Relaxed structures from a DFT study of AuAl2 (Fm-3m); fluorite-type structure, in shear on (001) along [100]

They can include metastable forms, forms that only their symmetry keeps from distorting, and reference structures, such as a clean host or a free molecule. Many lattices were held, and may come from another functional.

The crystal (AuAl2), relaxed in r2SCAN with its shear strain held at 1.4% and its other strains free:
{"group": "C2/m", "cell": {"a": 6.002, "b": 6.009, "c": 4.215, "beta": 134.59}, "sites": [["Al", "4h", 0, 0.2523, 0.5], ["Au", "2a", 0, 0, 0]]}

The crystal (AuAl2), relaxed in r2SCAN with its shear strain held at 3.5% and its other strains free:
{"group": "C2/m", "cell": {"a": 5.988, "b": 6.032, "c": 4.163, "beta": 133.94}, "sites": [["Al", "4h", 0, 0.2558, 0.5], ["Au", "2a", 0, 0, 0]]}

The crystal (AuAl2), relaxed in r2SCAN with its shear strain held at 7% and its other strains free:
{"group": "C2/m", "cell": {"a": 5.937, "b": 6.106, "c": 4.064, "beta": 132.75}, "sites": [["Al", "4h", 0, 0.262, 0.5], ["Au", "2a", 0, 0, 0]]}

The crystal (AuAl2), relaxed in r2SCAN with its shear strain held at 10.5% and its other strains free:
{"group": "C2/m", "cell": {"a": 5.868, "b": 6.231, "c": 3.946, "beta": 131.58}, "sites": [["Al", "4h", 0, 0.269, 0.5], ["Au", "2a", 0, 0, 0]]}

The crystal (AuAl2), relaxed in r2SCAN with its shear strain held at 14% and its other strains free:
{"group": "C2/m", "cell": {"a": 5.801, "b": 6.334, "c": 3.835, "beta": 130.28}, "sites": [["Al", "4h", 0, 0.2749, 0.5], ["Au", "2a", 0, 0, 0]]}

The crystal (AuAl2), relaxed in r2SCAN with its shear strain held at 17.5% and its other strains free:
{"group": "C2/m", "cell": {"a": 5.729, "b": 6.463, "c": 3.714, "beta": 129.03}, "sites": [["Al", "4h", 0, 0.2808, 0.5], ["Au", "2a", 0, 0, 0]]}

The crystal (AuAl2), relaxed in r2SCAN with its shear strain held at 15.75% and its other strains free:
{"group": "C2/m", "cell": {"a": 5.762, "b": 6.404, "c": 3.773, "beta": 129.66}, "sites": [["Al", "4h", 0, 0.278, 0.5], ["Au", "2a", 0, 0, 0]]}

The crystal (AuAl2), relaxed in r2SCAN with its shear strain held at 14.87% and its other strains free:
{"group": "C2/m", "cell": {"a": 5.78, "b": 6.372, "c": 3.803, "beta": 129.98}, "sites": [["Al", "4h", 0, 0.2765, 0.5], ["Au", "2a", 0, 0, 0]]}

The crystal (AuAl2), relaxed in r2SCAN with its shear strain held at 21% and its other strains free:
{"group": "C2/m", "cell": {"a": 5.661, "b": 6.584, "c": 3.593, "beta": 127.76}, "sites": [["Al", "4h", 0, 0.2858, 0.5], ["Au", "2a", 0, 0, 0]]}

The crystal (AuAl2), relaxed in r2SCAN with its shear strain held at 28% and its other strains free:
{"group": "C2/m", "cell": {"a": 5.63, "b": 6.67, "c": 3.42, "beta": 125.25}, "sites": [["Al", "4h", 0, 0.2941, 0.5], ["Au", "2a", 0, 0, 0]]}

The crystal (AuAl2), relaxed in r2SCAN with its shear strain held at 26.25% and its other strains free:
{"group": "C2/m", "cell": {"a": 5.632, "b": 6.658, "c": 3.459, "beta": 125.89}, "sites": [["Al", "4h", 0, 0.2922, 0.5], ["Au", "2a", 0, 0, 0]]}

The crystal (AuAl2), relaxed in r2SCAN with its shear strain held at 23.21% and its other strains free:
{"group": "C2/m", "cell": {"a": 5.638, "b": 6.631, "c": 3.528, "beta": 126.98}, "sites": [["Al", "4h", 0, 0.2887, 0.5], ["Au", "2a", 0, 0, 0]]}

The crystal (AuAl2), relaxed in r2SCAN with its shear strain held at 24.5% and its other strains free:
{"group": "C2/m", "cell": {"a": 5.632, "b": 6.645, "c": 3.497, "beta": 126.5}, "sites": [["Al", "4h", 0, 0.2902, 0.5], ["Au", "2a", 0, 0, 0]]}

The crystal (AuAl2), relaxed in PBEsol with its shear strain held at 1.4% and its other strains free:
{"group": "C2/m", "cell": {"a": 6.0, "b": 6.006, "c": 4.214, "beta": 134.59}, "sites": [["Al", "4h", 0, 0.2523, 0.5], ["Au", "2a", 0, 0, 0]]}

The crystal (AuAl2), relaxed in PBEsol with its shear strain held at 3.5% and its other strains free:
{"group": "C2/m", "cell": {"a": 5.984, "b": 6.031, "c": 4.161, "beta": 133.93}, "sites": [["Al", "4h", 0, 0.2557, 0.5], ["Au", "2a", 0, 0, 0]]}

The crystal (AuAl2), relaxed in PBEsol with its shear strain held at 7% and its other strains free:
{"group": "C2/m", "cell": {"a": 5.934, "b": 6.108, "c": 4.061, "beta": 132.76}, "sites": [["Al", "4h", 0, 0.262, 0.5], ["Au", "2a", 0, 0, 0]]}

The crystal (AuAl2), relaxed in PBEsol with its shear strain held at 10.5% and its other strains free:
{"group": "C2/m", "cell": {"a": 5.86, "b": 6.238, "c": 3.94, "beta": 131.58}, "sites": [["Al", "4h", 0, 0.2692, 0.5], ["Au", "2a", 0, 0, 0]]}

The crystal (AuAl2), relaxed in PBEsol with its shear strain held at 8.75% and its other strains free:
{"group": "C2/m", "cell": {"a": 5.898, "b": 6.169, "c": 4.002, "beta": 132.17}, "sites": [["Al", "4h", 0, 0.2654, 0.5], ["Au", "2a", 0, 0, 0]]}

The crystal (AuAl2), relaxed in PBEsol with its shear strain held at 14% and its other strains free:
{"group": "C2/m", "cell": {"a": 5.792, "b": 6.347, "c": 3.826, "beta": 130.32}, "sites": [["Al", "4h", 0, 0.2751, 0.5], ["Au", "2a", 0, 0, 0]]}

The crystal (AuAl2), relaxed in PBEsol with its shear strain held at 9.63% and its other strains free:
{"group": "C2/m", "cell": {"a": 5.879, "b": 6.204, "c": 3.971, "beta": 131.88}, "sites": [["Al", "4h", 0, 0.2673, 0.5], ["Au", "2a", 0, 0, 0]]}

The crystal (AuAl2), relaxed in PBEsol with its shear strain held at 15.75% and its other strains free:
{"group": "C2/m", "cell": {"a": 5.754, "b": 6.419, "c": 3.763, "beta": 129.71}, "sites": [["Al", "4h", 0, 0.2782, 0.5], ["Au", "2a", 0, 0, 0]]}

The crystal (AuAl2), relaxed in PBEsol with its shear strain held at 14.87% and its other strains free:
{"group": "C2/m", "cell": {"a": 5.772, "b": 6.385, "c": 3.794, "beta": 130.02}, "sites": [["Al", "4h", 0, 0.2767, 0.5], ["Au", "2a", 0, 0, 0]]}

The crystal (AuAl2), relaxed in PBEsol with its shear strain held at 21% and its other strains free:
{"group": "C2/m", "cell": {"a": 5.661, "b": 6.594, "c": 3.583, "beta": 127.88}, "sites": [["Al", "4h", 0, 0.2864, 0.5], ["Au", "2a", 0, 0, 0]]}

The crystal (AuAl2), relaxed in PBEsol with its shear strain held at 19.25% and its other strains free:
{"group": "C2/m", "cell": {"a": 5.686, "b": 6.54, "c": 3.642, "beta": 128.47}, "sites": [["Al", "4h", 0, 0.2838, 0.5], ["Au", "2a", 0, 0, 0]]}

The crystal (AuAl2), relaxed in PBEsol with its shear strain held at 17.5% and its other strains free:
{"group": "C2/m", "cell": {"a": 5.72, "b": 6.477, "c": 3.703, "beta": 129.08}, "sites": [["Al", "4h", 0, 0.2811, 0.5], ["Au", "2a", 0, 0, 0]]}

The crystal (AuAl2), relaxed in RPBE with its shear strain held at 1.4% and its other strains free:
{"group": "C2/m", "cell": {"a": 6.094, "b": 6.1, "c": 4.28, "beta": 134.58}, "sites": [["Al", "4h", 0, 0.2523, 0.5], ["Au", "2a", 0, 0, 0]]}

The crystal (AuAl2), relaxed in RPBE with its shear strain held at 3.5% and its other strains free:
{"group": "C2/m", "cell": {"a": 6.077, "b": 6.125, "c": 4.226, "beta": 133.93}, "sites": [["Al", "4h", 0, 0.2558, 0.5], ["Au", "2a", 0, 0, 0]]}

The crystal (AuAl2), relaxed in RPBE with its shear strain held at 7% and its other strains free:
{"group": "C2/m", "cell": {"a": 6.024, "b": 6.205, "c": 4.124, "beta": 132.74}, "sites": [["Al", "4h", 0, 0.2622, 0.5], ["Au", "2a", 0, 0, 0]]}

The crystal (AuAl2), relaxed in RPBE with its shear strain held at 10.5% and its other strains free:
{"group": "C2/m", "cell": {"a": 5.948, "b": 6.341, "c": 4.0, "beta": 131.57}, "sites": [["Al", "4h", 0, 0.2696, 0.5], ["Au", "2a", 0, 0, 0]]}

The crystal (AuAl2), relaxed in RPBE with its shear strain held at 8.75% and its other strains free:
{"group": "C2/m", "cell": {"a": 5.988, "b": 6.269, "c": 4.064, "beta": 132.15}, "sites": [["Al", "4h", 0, 0.2658, 0.5], ["Au", "2a", 0, 0, 0]]}

The crystal (AuAl2), relaxed in RPBE with its shear strain held at 14% and its other strains free:
{"group": "C2/m", "cell": {"a": 5.877, "b": 6.451, "c": 3.886, "beta": 130.27}, "sites": [["Al", "4h", 0, 0.2755, 0.5], ["Au", "2a", 0, 0, 0]]}

The crystal (AuAl2), relaxed in RPBE with its shear strain held at 9.63% and its other strains free:
{"group": "C2/m", "cell": {"a": 5.968, "b": 6.305, "c": 4.032, "beta": 131.86}, "sites": [["Al", "4h", 0, 0.2677, 0.5], ["Au", "2a", 0, 0, 0]]}

The crystal (AuAl2), relaxed in RPBE with its shear strain held at 15.75% and its other strains free:
{"group": "C2/m", "cell": {"a": 5.838, "b": 6.519, "c": 3.824, "beta": 129.63}, "sites": [["Al", "4h", 0, 0.2785, 0.5], ["Au", "2a", 0, 0, 0]]}

The crystal (AuAl2), relaxed in RPBE with its shear strain held at 14.87% and its other strains free:
{"group": "C2/m", "cell": {"a": 5.857, "b": 6.488, "c": 3.854, "beta": 129.96}, "sites": [["Al", "4h", 0, 0.2771, 0.5], ["Au", "2a", 0, 0, 0]]}

The crystal (AuAl2), relaxed in RPBE with its shear strain held at 21% and its other strains free:
{"group": "C2/m", "cell": {"a": 5.758, "b": 6.677, "c": 3.653, "beta": 127.8}, "sites": [["Al", "4h", 0, 0.2866, 0.5], ["Au", "2a", 0, 0, 0]]}

The crystal (AuAl2), relaxed in RPBE with its shear strain held at 19.25% and its other strains free:
{"group": "C2/m", "cell": {"a": 5.777, "b": 6.629, "c": 3.707, "beta": 128.37}, "sites": [["Al", "4h", 0, 0.284, 0.5], ["Au", "2a", 0, 0, 0]]}

The crystal (AuAl2), relaxed in RPBE with its shear strain held at 18.37% and its other strains free:
{"group": "C2/m", "cell": {"a": 5.79, "b": 6.601, "c": 3.737, "beta": 128.67}, "sites": [["Al", "4h", 0, 0.2826, 0.5], ["Au", "2a", 0, 0, 0]]}

The crystal (AuAl2), relaxed in RPBE with its shear strain held at 17.5% and its other strains free:
{"group": "C2/m", "cell": {"a": 5.805, "b": 6.575, "c": 3.765, "beta": 128.99}, "sites": [["Al", "4h", 0, 0.2813, 0.5], ["Au", "2a", 0, 0, 0]]}
